Relaxed structures: P-4m2 AlInAs2(100) [zincblende (110)] on F-43m ScNiSb(110)

1 cell of AlInAs2(100) on 1 of ScNiSb(110), with [010] along [1-10]; the film is strained by +3.6% and +2.8% in the plane and −1.9% along its normal. The learned potential PET-MAD placed the film on the substrate, for up to three pairs of terminations. DFT then relaxed up to 6 Å on each side of the interface, with the rest of the substrate held and the rest of the film rigid, and the same atoms of each slab alone.

The interface (6 Al, 12 As, 6 In, 11 Ni, 11 Sb and 11 Sc atoms), relaxed in r2SCAN+rVV10:
57
Lattice="4.2891 0 0 0 6.0657 0 0 0 60.48" pbc="T T F"
Sb 0 3.015 7.185
Sc 0.001 6.031 7.388
Ni 2.144 4.454 7.487
Sc 2.147 3.027 9.438
Sb 2.144 0.01 9.467
Ni 0 1.508 9.482
Sc 0.002 0.001 11.602
Sb 4.288 3.034 11.6
Ni 2.144 4.547 11.603
Sb 2.145 0 13.728
Ni 0 1.516 13.728
Sc 2.145 3.033 13.728
Sc 0 0 15.873
Sb 0 3.033 15.873
Ni 2.145 4.549 15.873
Sb 2.145 0 18.017
Ni 0 1.516 18.017
Sc 2.145 3.033 18.017
Sc 0 0 20.162
Sb 0 3.033 20.162
Ni 2.145 4.549 20.162
Sb 2.145 0 22.307
Ni 0 1.516 22.307
Sc 2.145 3.033 22.307
Ni 2.144 4.548 24.444
Sc 4.288 6.063 24.438
Sb 4.288 3.033 24.45
Sb 2.143 0.004 26.558
Ni 4.288 1.509 26.587
Sc 2.143 3.036 26.611
Sb 4.287 3.059 28.747
Ni 2.142 4.596 28.689
Sc 4.287 6.033 28.66
As 2.141 6.063 30.648
Al 4.285 1.556 31.009
In 2.139 4.53 32.792
As 4.284 2.947 32.987
As 2.138 0.104 34.891
Al 4.282 1.452 34.961
As 4.282 2.906 36.962
In 2.136 4.508 36.961
As 2.138 0.134 38.992
Al 4.282 1.479 38.994
As 4.282 2.906 41.024
In 2.136 4.508 41.023
As 2.138 0.134 43.053
Al 4.282 1.479 43.055
As 4.282 2.906 45.086
In 2.136 4.508 45.084
As 2.138 0.134 47.115
Al 4.282 1.479 47.117
In 2.142 4.494 49.121
As 4.288 2.878 49.156
As 2.145 0.129 51.198
Al 0.001 1.47 51.238
In 2.142 4.069 52.715
As 0 2.725 53.355

The strained slab of P-4m2 AlInAs2(100) [zincblende (110)] alone (6 Al, 12 As and 6 In atoms), relaxed in r2SCAN+rVV10:
24
Lattice="4.2891 0 0 0 6.0657 0 0 0 35.84" pbc="T T F"
As 2.129 6.062 6.532
Al 4.273 1.058 7.266
In 2.13 4.515 8.699
As 4.275 2.926 8.847
As 2.131 0.086 10.819
Al 4.275 1.457 10.871
As 4.275 2.891 12.885
In 2.129 4.493 12.884
As 2.131 0.118 14.915
Al 4.275 1.464 14.916
As 4.275 2.891 16.947
In 2.129 4.493 16.945
As 2.131 0.118 18.976
Al 4.275 1.464 18.978
As 4.275 2.891 21.009
In 2.129 4.493 21.007
As 2.131 0.118 23.038
Al 4.275 1.464 23.04
In 2.135 4.479 25.044
As 4.281 2.863 25.079
As 2.138 0.114 27.121
Al 4.283 1.455 27.161
In 2.135 4.054 28.638
As 4.282 2.71 29.278

The interface (6 Al, 12 As, 6 In, 11 Ni, 11 Sb and 11 Sc atoms), relaxed in r2SCAN+rVV10:
57
Lattice="4.2891 0 0 0 6.0657 0 0 0 60.48" pbc="T T F"
Sb 0 3.015 7.108
Sc 0.001 6.031 7.31
Ni 2.144 4.454 7.41
Sb 2.144 0.01 9.389
Ni 0 1.508 9.405
Sc 2.147 3.027 9.36
Sc 0.002 0.001 11.525
Sb 4.288 3.034 11.523
Ni 2.144 4.547 11.525
Sb 2.145 0 13.651
Ni 0 1.516 13.651
Sc 2.145 3.033 13.651
Sc 0 0 15.795
Sb 0 3.033 15.795
Ni 2.145 4.549 15.795
Sb 2.145 0 17.94
Ni 0 1.516 17.94
Sc 2.145 3.033 17.94
Sc 0 0 20.085
Sb 0 3.033 20.085
Ni 2.145 4.549 20.085
Sb 2.145 0 22.229
Ni 0 1.516 22.229
Sc 2.145 3.033 22.229
Sb 0.001 3.032 24.367
Ni 2.145 4.551 24.369
Sc 0.001 6.063 24.364
Sb 2.146 0.011 26.5
Ni 0.002 1.508 26.511
Sc 2.146 3.04 26.514
Sb 0.002 3.089 28.605
Ni 2.147 4.599 28.623
Sc 0.002 6.056 28.635
As 2.149 5.899 30.679
In 0.005 1.61 31.035
Al 2.15 4.656 32.809
As 0.005 3.324 32.954
As 2.152 0 34.888
In 0.007 1.586 34.947
As 0.01 3.305 36.945
Al 2.154 4.65 36.947
As 2.154 0.011 38.978
In 0.008 1.613 38.976
As 0.01 3.305 41.007
Al 2.154 4.65 41.009
As 2.154 0.011 43.04
In 0.008 1.613 43.038
As 0.01 3.305 45.069
Al 2.154 4.65 45.071
As 2.154 0.011 47.102
In 0.008 1.613 47.1
Al 2.155 4.636 49.111
As 0.011 3.278 49.156
As 2.163 0.041 51.122
In 0.019 1.632 51.268
Al 2.156 4.263 52.714
As 0.015 3.196 53.424

The strained slab of P-4m2 AlInAs2(100) [zincblende (110)] alone (6 Al, 12 As and 6 In atoms), relaxed in r2SCAN+rVV10:
24
Lattice="4.2891 0 0 0 6.0657 0 0 0 35.84" pbc="T T F"
As 2.157 5.908 6.558
In 0.013 1.183 7.188
As 0.014 3.308 8.704
Al 2.159 4.664 8.68
In 0.015 1.608 10.776
As 2.159 6.063 10.764
As 0.014 3.305 12.798
Al 2.157 4.65 12.8
As 2.157 0.011 14.831
In 0.011 1.613 14.829
As 0.014 3.305 16.86
Al 2.157 4.65 16.862
As 2.157 0.011 18.893
In 0.011 1.613 18.891
As 0.014 3.305 20.922
Al 2.157 4.65 20.924
As 2.157 0.011 22.954
In 0.011 1.613 22.953
As 0.015 3.278 25.009
Al 2.159 4.636 24.964
As 2.167 0.041 26.975
In 0.023 1.632 27.121
Al 2.16 4.263 28.567
As 0.018 3.196 29.276
